Relaxed structures from a DFT study of Ni substituting for Si at the Σ5 (210)[001] symmetric tilt grain boundary in fluorite NiSi2

They can include metastable forms and reference structures, such as a clean host or a free molecule. Learned potentials proposed many of the starting structures, and made any amorphous part.

A periodic cell (Ni85Si167), relaxed in r2SCAN with the first 42 atoms held:
252
Lattice="10.7722 0 0 5.3861 12.0437 0 0 0 25.7388" pbc="T T T"
Si 12.147 4.046 0.102
Si 4.014 4.057 0.12
Ni 2.696 5.966 0.09
Si 9.455 10.068 0.102
Si 12.093 10.079 0.12
Ni 10.775 11.988 0.09
Si 9.263 4.115 0.163
Si 6.57 10.136 0.163
Si 6.797 3.93 0.279
Si 14.876 9.952 0.279
Ni 10.621 0.058 0.409
Ni 7.928 6.08 0.409
Si 1.195 1.73 1.262
Si 4.316 1.717 1.298
Si 9.155 1.817 1.287
Si 12.395 7.739 1.298
Si 6.462 7.84 1.287
Si 9.274 7.751 1.262
Ni 6.696 1.787 1.36
Ni 4.003 7.809 1.36
Ni 10.716 3.628 1.915
Ni 8.023 9.65 1.915
Ni 5.268 3.761 1.99
Ni 13.347 9.783 1.99
Si 3.988 5.501 23.761
Si 6.817 5.533 23.784
Si 9.336 5.643 23.813
Si 12.13 5.596 23.805
Si 12.068 11.523 23.761
Si 9.437 11.618 23.805
Si 14.896 11.555 23.784
Si 6.643 11.665 23.813
Ni 5.478 3.757 24.126
Ni 10.667 3.772 24.136
Ni 7.974 9.794 24.136
Ni 13.557 9.779 24.126
Si 9.615 1.795 24.716
Si 6.922 7.817 24.716
Si 6.573 1.77 24.83
Si 3.88 7.792 24.83
Si 2.765 2.062 25.245
Si 10.844 8.084 25.245
Si 12.14 5.445 2.309
Si 3.984 5.641 2.293
Si 9.447 11.466 2.306
Si 12.064 11.663 2.291
Si 6.721 5.473 2.427
Si 9.37 5.471 2.362
Si 6.68 11.496 2.357
Si 14.8 11.496 2.421
Ni 2.702 1.21 3.015
Ni 10.778 7.231 3.014
Ni 8.153 1.219 3.222
Ni 5.46 7.239 3.225
Si 6.715 2.994 3.6
Si 9.419 9.029 3.65
Si 14.796 9.016 3.595
Si 4.01 3.031 3.695
Si 9.455 3.016 3.74
Si 12.114 3.008 3.651
Si 6.761 9.039 3.74
Si 12.088 9.049 3.691
Ni 10.736 10.888 4.144
Ni 8.101 4.836 4.203
Ni 2.656 4.868 4.151
Ni 5.409 10.865 4.193
Si 1.388 0.586 4.837
Si 4.027 0.609 4.833
Si 9.461 6.606 4.836
Si 12.1 6.63 4.833
Si 6.728 0.582 4.876
Si 9.465 0.581 4.904
Si 4.041 6.598 4.883
Si 6.771 6.597 4.91
Ni 5.38 2.384 5.487
Ni 10.84 2.379 5.51
Ni 8.144 8.399 5.508
Ni 13.458 8.402 5.481
Si 4.033 4.218 5.992
Si 6.747 4.184 6.01
Si 9.452 4.198 6.014
Si 12.151 4.223 6.01
Si 6.761 10.224 6.004
Si 9.459 10.242 6.002
Si 12.11 10.24 5.984
Si 14.82 10.21 5.988
Ni 10.785 5.993 6.639
Ni 8.106 12.012 6.64
Ni 5.398 5.96 6.681
Ni 13.466 11.991 6.67
Si 9.451 1.73 7.259
Si 1.387 1.751 7.28
Si 4.065 1.769 7.294
Si 6.74 1.759 7.281
Si 6.758 7.749 7.266
Si 4.046 7.766 7.27
Si 9.455 7.778 7.285
Si 12.137 7.786 7.283
Ni 5.41 9.591 7.74
Ni 2.722 3.599 7.777
Ni 8.114 3.568 7.768
Ni 10.798 9.626 7.77
Si 9.453 5.361 8.441
Si 12.129 5.369 8.431
Si 6.766 11.366 8.432
Si 9.446 11.402 8.438
Si 4.093 5.346 8.515
Si 6.747 5.335 8.507
Si 14.816 11.345 8.461
Si 12.152 11.38 8.495
Ni 10.798 1.08 9.046
Ni 5.407 1.136 9.086
Ni 8.098 7.124 9.071
Ni 13.477 7.13 9.061
Si 9.47 2.909 9.545
Si 6.743 8.939 9.542
Si 1.354 2.946 9.559
Si 4.056 8.965 9.604
Si 9.442 8.979 9.565
Si 12.128 8.988 9.633
Si 4.051 2.986 9.66
Si 6.787 2.951 9.66
Ni 10.8 4.737 10.228
Ni 8.109 10.764 10.225
Ni 5.45 4.738 10.292
Ni 13.497 10.744 10.252
Si 6.725 0.425 10.935
Si 4.097 0.509 10.891
Si 4.037 6.451 10.932
Si 9.358 6.503 10.941
Si 12.182 6.528 10.884
Si 1.28 0.428 10.955
Si 9.535 0.353 10.963
Si 6.842 6.506 11.123
Ni 5.408 8.296 11.211
Ni 2.607 2.242 11.262
Ni 8.205 2.228 11.274
Ni 10.714 8.273 11.26
Si 9.275 4.199 11.838
Si 6.659 10.079 11.867
Si 9.6 10.239 11.939
Si 12.275 4.231 11.956
Si 5.33 3.962 12.384
Si 13.429 9.953 12.351
Ni 5.38 0.028 12.957
Si 9.615 1.887 13.035
Si 4.079 1.958 12.988
Si 6.705 1.972 12.967
Ni 13.466 6.058 12.951
Si 4.072 7.961 12.981
Si 12.174 7.971 12.992
Si 1.282 2.064 13.143
Ni 7.005 8.029 13.081
Si 9.343 8.05 13.135
Ni 8.319 5.901 13.181
Ni 5.599 11.91 13.171
Si 6.911 4.321 14.128
Si 14.934 10.337 14.133
Si 9.685 4.2 14.163
Ni 12.163 4.222 14.222
Si 3.769 4.299 14.17
Si 6.876 10.103 14.224
Ni 9.419 10.2 14.203
Si 11.841 10.304 14.153
Ni 8.14 2.379 14.773
Ni 10.895 8.264 14.844
Ni 2.809 2.236 14.852
Ni 5.295 8.453 14.86
Si 4.081 0.346 15.137
Si 6.824 6.695 15.053
Si 9.477 0.539 15.22
Si 6.689 0.58 15.164
Si 12.184 6.389 15.158
Si 4.012 6.591 15.201
Si 1.35 0.511 15.259
Si 9.448 6.545 15.272
Ni 5.397 4.827 15.861
Ni 13.423 10.856 15.888
Ni 10.715 4.782 16.09
Ni 7.992 10.806 16.076
Si 9.442 9.039 16.448
Si 1.375 3.009 16.465
Si 4.067 3.008 16.548
Si 6.736 3.018 16.496
Si 9.4 2.993 16.599
Si 6.67 9.003 16.609
Si 12.135 9.01 16.556
Si 14.757 9.045 16.561
Ni 5.399 1.161 16.998
Ni 8.057 7.198 17.029
Ni 13.471 7.161 17.038
Ni 10.754 1.164 17.053
Si 4.068 5.417 17.687
Si 6.697 5.444 17.671
Si 12.117 11.449 17.701
Si 9.415 11.457 17.729
Si 14.765 11.453 17.705
Si 9.387 5.441 17.757
Si 12.11 5.428 17.756
Si 6.696 11.45 17.77
Ni 10.777 9.663 18.347
Ni 2.709 3.639 18.352
Ni 8.015 3.636 18.356
Ni 5.315 9.661 18.386
Si 4.05 1.802 18.848
Si 9.405 7.854 18.842
Si 1.339 1.829 18.853
Si 6.695 1.798 18.857
Si 9.401 1.817 18.867
Si 4.003 7.812 18.874
Si 6.71 7.833 18.863
Si 12.114 7.821 18.862
Ni 8.053 0.032 19.508
Ni 2.692 0.054 19.538
Ni 5.369 6.048 19.505
Ni 10.754 6.075 19.545
Si 6.703 4.264 20.124
Si 9.399 4.282 20.112
Si 12.116 4.272 20.141
Si 6.713 10.309 20.12
Si 9.423 10.289 20.141
Si 14.774 10.289 20.145
Si 4.02 4.253 20.157
Si 12.093 10.273 20.156
Ni 5.37 2.418 20.636
Ni 10.747 2.45 20.616
Ni 13.442 8.439 20.643
Ni 8.051 8.471 20.619
Si 6.724 0.644 21.308
Si 1.348 0.699 21.331
Si 9.398 0.662 21.295
Si 4.033 6.663 21.304
Si 6.706 6.681 21.294
Si 9.42 6.719 21.337
Si 4.003 0.674 21.363
Si 12.075 6.694 21.365
Ni 2.674 4.904 21.947
Ni 8.067 4.921 21.9
Ni 5.375 10.949 21.905
Ni 10.754 10.924 21.948
Si 6.739 3.055 22.421
Si 9.398 3.098 22.406
Si 6.703 9.119 22.407
Si 14.819 9.077 22.425
Si 4.041 3.051 22.505
Si 12.076 3.086 22.503
Si 9.383 9.107 22.502
Si 12.117 9.072 22.511
Ni 2.654 1.31 23.133
Ni 8.07 1.269 23.109
Ni 5.377 7.29 23.109
Ni 10.731 7.331 23.136

A periodic cell (Ni85Si167), relaxed in r2SCAN with the first 42 atoms held:
252
Lattice="10.7722 0 0 5.3861 12.0437 0 0 0 25.7388" pbc="T T T"
Si 12.147 4.046 0.102
Si 4.014 4.057 0.12
Ni 2.696 5.966 0.09
Si 9.455 10.068 0.102
Si 12.093 10.079 0.12
Ni 10.775 11.988 0.09
Si 9.263 4.115 0.163
Si 6.57 10.136 0.163
Si 6.797 3.93 0.279
Si 14.876 9.952 0.279
Ni 10.621 0.058 0.409
Ni 7.928 6.08 0.409
Si 1.195 1.73 1.262
Si 4.316 1.717 1.298
Si 9.155 1.817 1.287
Si 12.395 7.739 1.298
Si 6.462 7.84 1.287
Si 9.274 7.751 1.262
Ni 6.696 1.787 1.36
Ni 4.003 7.809 1.36
Ni 10.716 3.628 1.915
Ni 8.023 9.65 1.915
Ni 5.268 3.761 1.99
Ni 13.347 9.783 1.99
Si 3.988 5.501 23.761
Si 6.817 5.533 23.784
Si 9.336 5.643 23.813
Si 12.13 5.596 23.805
Si 12.068 11.523 23.761
Si 9.437 11.618 23.805
Si 14.896 11.555 23.784
Si 6.643 11.665 23.813
Ni 5.478 3.757 24.126
Ni 10.667 3.772 24.136
Ni 7.974 9.794 24.136
Ni 13.557 9.779 24.126
Si 9.615 1.795 24.716
Si 6.922 7.817 24.716
Si 6.573 1.77 24.83
Si 3.88 7.792 24.83
Si 2.765 2.062 25.245
Si 10.844 8.084 25.245
Si 12.138 5.446 2.309
Si 3.984 5.642 2.294
Si 9.444 11.467 2.308
Si 12.061 11.664 2.293
Si 6.719 5.476 2.426
Si 9.37 5.473 2.362
Si 6.678 11.496 2.357
Si 14.797 11.498 2.424
Ni 2.698 1.212 3.014
Ni 10.778 7.233 3.015
Ni 8.147 1.223 3.22
Ni 5.457 7.243 3.226
Si 6.711 2.999 3.602
Si 9.418 9.033 3.648
Si 14.793 9.019 3.6
Si 4.004 3.035 3.693
Si 9.448 3.022 3.738
Si 12.111 3.013 3.65
Si 6.757 9.043 3.737
Si 12.086 9.054 3.694
Ni 2.655 4.872 4.148
Ni 10.731 10.892 4.149
Ni 8.098 4.847 4.205
Ni 5.408 10.869 4.196
Si 1.381 0.594 4.837
Si 4.02 0.614 4.833
Si 9.462 6.615 4.84
Si 12.103 6.636 4.836
Si 6.72 0.589 4.875
Si 9.461 0.585 4.899
Si 4.032 6.608 4.885
Si 6.764 6.606 4.913
Ni 5.365 2.391 5.486
Ni 10.83 2.388 5.506
Ni 8.14 8.408 5.505
Ni 13.453 8.411 5.488
Si 4.021 4.228 6
Si 6.729 4.195 6
Si 9.449 4.21 6.014
Si 12.146 4.231 6.006
Si 6.758 10.231 6.007
Si 12.103 10.244 5.991
Si 14.818 10.215 5.995
Si 9.451 10.252 6.007
Ni 10.796 6.003 6.644
Ni 8.098 12.026 6.643
Ni 5.378 5.973 6.685
Ni 13.46 11.997 6.66
Si 9.435 1.738 7.251
Si 1.375 1.767 7.274
Si 4.055 1.786 7.3
Si 6.73 1.762 7.274
Si 4.034 7.781 7.294
Si 6.747 7.762 7.255
Si 9.46 7.788 7.274
Si 12.141 7.802 7.303
Ni 5.411 9.599 7.75
Ni 2.702 3.617 7.784
Ni 8.091 3.576 7.754
Ni 10.787 9.635 7.781
Si 9.439 5.361 8.418
Si 6.762 11.384 8.431
Si 9.446 11.422 8.436
Si 6.721 5.334 8.483
Si 4.063 5.377 8.543
Si 12.12 5.39 8.457
Si 14.804 11.344 8.454
Si 12.154 11.384 8.493
Ni 10.777 1.094 9.036
Ni 8.097 7.127 9.034
Ni 5.412 1.147 9.081
Ni 13.467 7.156 9.097
Si 9.433 2.913 9.536
Si 6.785 8.975 9.527
Si 1.33 2.965 9.558
Si 9.442 8.983 9.575
Si 4.035 2.994 9.656
Si 6.764 2.967 9.655
Si 4.09 8.957 9.669
Si 12.117 8.995 9.662
Ni 10.742 4.735 10.225
Ni 13.5 10.741 10.244
Ni 8.126 10.792 10.229
Ni 5.405 4.753 10.29
Si 6.721 0.418 10.941
Si 1.251 0.47 10.913
Si 4.108 0.525 10.892
Si 6.815 6.421 10.949
Si 9.346 6.514 10.916
Si 12.158 6.504 10.903
Si 9.501 0.367 10.954
Si 4.017 6.594 11.075
Ni 2.594 2.235 11.249
Ni 5.574 8.339 11.242
Ni 8.177 2.246 11.274
Ni 10.701 8.267 11.29
Si 9.221 4.223 11.854
Si 12.199 4.181 11.946
Si 6.625 10.258 11.873
Si 9.586 10.261 11.963
Si 13.492 9.849 12.304
Si 5.257 3.975 12.382
Ni 13.349 5.888 12.907
Ni 5.369 0.051 12.976
Si 9.567 1.88 13.043
Si 4.055 1.96 12.99
Si 6.684 1.977 12.966
Si 12.268 7.923 13.018
Si 1.285 2.035 13.145
Si 6.797 7.887 13.057
Ni 3.879 7.973 13.052
Si 9.338 8.09 13.152
Ni 8.199 5.969 13.262
Ni 5.504 11.976 13.286
Si 6.856 4.293 14.126
Si 14.986 10.153 14.097
Si 11.879 10.293 14.072
Si 9.65 4.183 14.172
Ni 12.104 4.154 14.245
Si 3.727 4.285 14.201
Si 6.979 10.224 14.2
Ni 9.455 10.235 14.229
Ni 8.112 2.377 14.782
Ni 10.896 8.257 14.831
Ni 2.8 2.222 14.863
Ni 5.564 8.442 14.867
Si 3.988 6.69 15.013
Si 12.172 6.358 15.133
Si 4.107 0.368 15.157
Si 6.712 0.54 15.156
Si 9.471 0.496 15.203
Si 1.35 0.516 15.303
Si 6.792 6.558 15.266
Si 9.434 6.559 15.294
Ni 5.355 4.817 15.873
Ni 13.462 10.801 15.851
Ni 10.676 4.783 16.092
Ni 8.042 10.829 16.108
Si 1.347 3.005 16.462
Si 6.728 3.013 16.512
Si 4.063 9.008 16.503
Si 9.465 9.032 16.454
Si 12.151 8.998 16.534
Si 4.07 2.981 16.552
Si 9.383 2.975 16.601
Si 6.756 9.024 16.651
Ni 5.437 1.147 17.009
Ni 13.497 7.157 16.986
Ni 10.739 1.157 17.062
Ni 8.09 7.184 17.096
Si 4.049 5.413 17.68
Si 6.691 5.426 17.696
Si 12.123 5.427 17.73
Si 12.146 11.416 17.676
Si 14.77 11.425 17.686
Si 9.399 5.425 17.788
Si 6.702 11.454 17.775
Si 9.449 11.461 17.755
Ni 2.702 3.622 18.345
Ni 10.791 9.65 18.349
Ni 8.013 3.63 18.371
Ni 5.328 9.653 18.381
Si 4.058 1.793 18.848
Si 4.006 7.807 18.85
Si 12.145 7.814 18.834
Si 1.332 1.823 18.857
Si 6.706 1.787 18.865
Si 9.397 1.805 18.873
Si 6.714 7.83 18.884
Si 9.437 7.846 18.876
Ni 8.058 0.015 19.5
Ni 2.695 0.05 19.545
Ni 5.364 6.043 19.505
Ni 10.792 6.067 19.548
Si 4.018 4.248 20.148
Si 6.7 4.259 20.135
Si 9.413 4.281 20.114
Si 12.125 4.257 20.143
Si 6.718 10.303 20.122
Si 9.43 10.283 20.14
Si 14.784 10.28 20.14
Si 12.101 10.264 20.155
Ni 5.369 2.414 20.638
Ni 10.744 2.444 20.622
Ni 13.453 8.432 20.636
Ni 8.059 8.469 20.63
Si 6.726 0.637 21.3
Si 1.349 0.696 21.335
Si 9.399 0.652 21.291
Si 4.035 6.659 21.304
Si 6.707 6.679 21.294
Si 9.435 6.716 21.332
Si 4.004 0.671 21.368
Si 12.091 6.691 21.37
Ni 2.682 4.896 21.949
Ni 8.073 4.923 21.897
Ni 5.38 10.945 21.905
Ni 10.757 10.921 21.947
Si 6.741 3.055 22.422
Si 9.397 3.095 22.408
Si 6.706 9.117 22.41
Si 14.821 9.075 22.423
Si 4.043 3.047 22.507
Si 12.077 3.083 22.505
Si 9.386 9.106 22.509
Si 12.123 9.069 22.504
Ni 2.654 1.309 23.137
Ni 8.069 1.267 23.105
Ni 5.377 7.289 23.109
Ni 10.735 7.33 23.136

A periodic cell (Ni85Si167), relaxed in r2SCAN with the first 42 atoms held:
252
Lattice="10.7722 0 0 5.3861 12.0437 0 0 0 25.7388" pbc="T T T"
Si 12.147 4.046 0.102
Si 4.014 4.057 0.12
Ni 2.696 5.966 0.09
Si 9.455 10.068 0.102
Si 12.093 10.079 0.12
Ni 10.775 11.988 0.09
Si 9.263 4.115 0.163
Si 6.57 10.136 0.163
Si 6.797 3.93 0.279
Si 14.876 9.952 0.279
Ni 10.621 0.058 0.409
Ni 7.928 6.08 0.409
Si 1.195 1.73 1.262
Si 4.316 1.717 1.298
Si 9.155 1.817 1.287
Si 12.395 7.739 1.298
Si 6.462 7.84 1.287
Si 9.274 7.751 1.262
Ni 6.696 1.787 1.36
Ni 4.003 7.809 1.36
Ni 10.716 3.628 1.915
Ni 8.023 9.65 1.915
Ni 5.268 3.761 1.99
Ni 13.347 9.783 1.99
Si 3.988 5.501 23.761
Si 6.817 5.533 23.784
Si 9.336 5.643 23.813
Si 12.13 5.596 23.805
Si 12.068 11.523 23.761
Si 9.437 11.618 23.805
Si 14.896 11.555 23.784
Si 6.643 11.665 23.813
Ni 5.478 3.757 24.126
Ni 10.667 3.772 24.136
Ni 7.974 9.794 24.136
Ni 13.557 9.779 24.126
Si 9.615 1.795 24.716
Si 6.922 7.817 24.716
Si 6.573 1.77 24.83
Si 3.88 7.792 24.83
Si 2.765 2.062 25.245
Si 10.844 8.084 25.245
Si 12.137 5.444 2.304
Si 3.981 5.639 2.289
Si 9.445 11.466 2.31
Si 12.066 11.666 2.293
Si 6.721 5.473 2.427
Si 9.371 5.471 2.363
Si 6.679 11.493 2.363
Si 14.799 11.499 2.423
Ni 2.699 1.209 3.018
Ni 10.779 7.229 3.016
Ni 8.154 1.223 3.221
Ni 5.452 7.239 3.219
Si 6.717 2.996 3.6
Si 9.426 9.036 3.632
Si 14.792 9.017 3.599
Si 4.009 3.029 3.695
Si 9.454 3.023 3.748
Si 12.107 3.007 3.651
Si 6.75 9.046 3.721
Si 12.084 9.052 3.691
Ni 2.648 4.864 4.141
Ni 10.738 10.892 4.148
Ni 8.104 4.841 4.207
Ni 5.404 10.866 4.204
Si 1.384 0.59 4.843
Si 4.027 0.61 4.837
Si 9.463 6.61 4.846
Si 12.101 6.628 4.835
Si 6.731 0.586 4.876
Si 9.46 0.585 4.909
Si 4.02 6.604 4.868
Si 6.772 6.604 4.894
Ni 5.385 2.384 5.486
Ni 10.832 2.381 5.51
Ni 8.142 8.419 5.459
Ni 13.448 8.41 5.485
Si 4.029 4.216 5.973
Si 6.747 4.19 6.01
Si 9.454 4.214 6.041
Si 12.145 4.224 6.01
Si 6.761 10.223 6.009
Si 9.457 10.24 6.007
Si 12.106 10.248 5.991
Si 14.805 10.22 5.996
Ni 5.375 5.967 6.649
Ni 8.106 12.013 6.646
Ni 10.794 5.993 6.651
Ni 13.46 12.005 6.675
Si 6.723 7.784 7.19
Si 9.469 7.796 7.232
Si 9.446 1.748 7.268
Si 1.385 1.757 7.272
Si 4.076 1.758 7.296
Si 6.74 1.768 7.29
Si 4.041 7.776 7.272
Si 12.134 7.788 7.297
Ni 5.393 9.606 7.748
Ni 2.731 3.591 7.754
Ni 8.112 3.583 7.782
Ni 10.791 9.624 7.78
Si 6.734 5.346 8.448
Si 12.141 5.372 8.434
Si 6.764 11.372 8.431
Si 4.073 5.348 8.487
Si 9.437 11.378 8.457
Si 12.162 11.37 8.504
Si 14.816 11.362 8.463
Si 9.452 5.413 8.554
Ni 8.05 7.184 8.889
Ni 10.799 1.095 9.036
Ni 5.413 1.115 9.09
Ni 13.49 7.142 9.073
Si 6.752 8.941 9.527
Si 1.383 2.948 9.553
Si 9.49 2.945 9.562
Si 4.052 2.974 9.634
Si 9.406 8.892 9.609
Si 4.088 8.954 9.647
Si 12.153 9.01 9.619
Si 6.782 2.952 9.65
Ni 5.424 4.729 10.248
Ni 10.876 4.696 10.221
Ni 8.085 10.757 10.245
Ni 13.531 10.754 10.265
Si 6.916 6.42 10.835
Si 6.751 0.444 10.94
Si 9.528 0.407 10.949
Si 1.28 0.484 10.915
Si 4.113 0.491 10.901
Si 4.016 6.438 10.929
Si 12.09 6.538 10.871
Ni 9.169 6.476 11.009
Ni 10.787 8.369 11.25
Ni 2.641 2.236 11.259
Ni 8.2 2.28 11.277
Ni 5.505 8.24 11.27
Si 9.178 4.383 11.776
Si 6.552 10.221 11.845
Si 12.314 4.237 11.945
Si 9.605 10.247 11.942
Si 5.334 3.977 12.358
Si 13.374 9.964 12.361
Ni 5.388 0.053 12.986
Si 4.093 1.969 12.988
Si 6.712 1.981 12.971
Si 9.585 1.976 13.036
Ni 2.71 6.051 12.962
Si 6.882 7.891 13.042
Si 12.168 7.947 12.989
Si 4.015 7.988 12.963
Si 9.417 7.99 13.048
Si 1.307 2.076 13.133
Ni 5.519 12.011 13.239
Ni 8.222 5.99 13.465
Si 9.663 4.203 14.146
Si 6.984 10.19 14.148
Si 14.953 10.325 14.122
Ni 12.154 4.22 14.215
Si 3.777 4.288 14.16
Si 6.868 4.283 14.155
Ni 9.449 10.195 14.197
Si 11.846 10.306 14.162
Ni 8.117 2.379 14.797
Ni 10.904 8.263 14.845
Ni 5.412 8.425 14.796
Ni 2.818 2.245 14.852
Si 4.097 0.351 15.138
Si 9.478 0.55 15.213
Si 6.705 0.564 15.171
Si 12.176 6.382 15.156
Si 4.014 6.592 15.173
Si 1.359 0.534 15.273
Si 6.77 6.58 15.259
Si 9.458 6.583 15.344
Ni 5.367 4.807 15.895
Ni 13.454 10.835 15.884
Ni 10.709 4.785 16.088
Ni 8.007 10.807 16.067
Si 9.443 9.029 16.444
Si 1.371 3.014 16.463
Si 6.728 3.004 16.519
Si 14.804 9.035 16.523
Si 4.062 2.985 16.564
Si 9.4 2.995 16.598
Si 6.7 9.016 16.606
Si 12.153 9.008 16.552
Ni 5.41 1.144 17.007
Ni 13.496 7.165 17.014
Ni 10.756 1.17 17.054
Ni 8.052 7.203 17.096
Si 4.049 5.406 17.708
Si 6.695 5.428 17.707
Si 12.124 5.428 17.746
Si 12.132 11.434 17.696
Si 9.424 11.451 17.731
Si 14.774 11.453 17.698
Si 9.391 5.435 17.767
Si 6.701 11.453 17.76
Ni 10.78 9.652 18.34
Ni 2.702 3.627 18.361
Ni 8.017 3.632 18.366
Ni 5.322 9.659 18.372
Si 1.335 1.825 18.859
Si 4.053 1.794 18.853
Si 6.699 1.79 18.863
Si 9.404 1.813 18.868
Si 4.009 7.814 18.866
Si 6.704 7.842 18.889
Si 12.129 7.819 18.851
Si 9.417 7.856 18.874
Ni 2.693 0.047 19.534
Ni 8.059 0.027 19.505
Ni 5.365 6.047 19.512
Ni 10.77 6.072 19.539
Si 6.703 4.26 20.137
Si 9.407 4.282 20.116
Si 12.117 4.264 20.146
Si 6.715 10.305 20.116
Si 9.426 10.285 20.139
Si 14.78 10.286 20.137
Si 4.019 4.248 20.161
Si 12.098 10.271 20.151
Ni 5.371 2.415 20.639
Ni 10.745 2.446 20.622
Ni 13.448 8.439 20.638
Ni 8.053 8.475 20.634
Si 6.728 0.641 21.307
Si 1.349 0.696 21.33
Si 9.398 0.658 21.296
Si 4.031 6.663 21.309
Si 6.708 6.681 21.298
Si 9.426 6.72 21.333
Si 4.003 0.671 21.363
Si 12.083 6.694 21.365
Ni 2.676 4.901 21.949
Ni 8.072 4.923 21.901
Ni 5.377 10.946 21.901
Ni 10.757 10.922 21.944
Si 6.741 3.054 22.425
Si 9.397 3.095 22.408
Si 6.702 9.12 22.412
Si 14.82 9.077 22.423
Si 4.042 3.049 22.508
Si 12.076 3.084 22.505
Si 9.385 9.108 22.508
Si 12.12 9.072 22.508
Ni 2.654 1.309 23.133
Ni 8.07 1.268 23.11
Ni 5.376 7.29 23.11
Ni 10.733 7.331 23.135
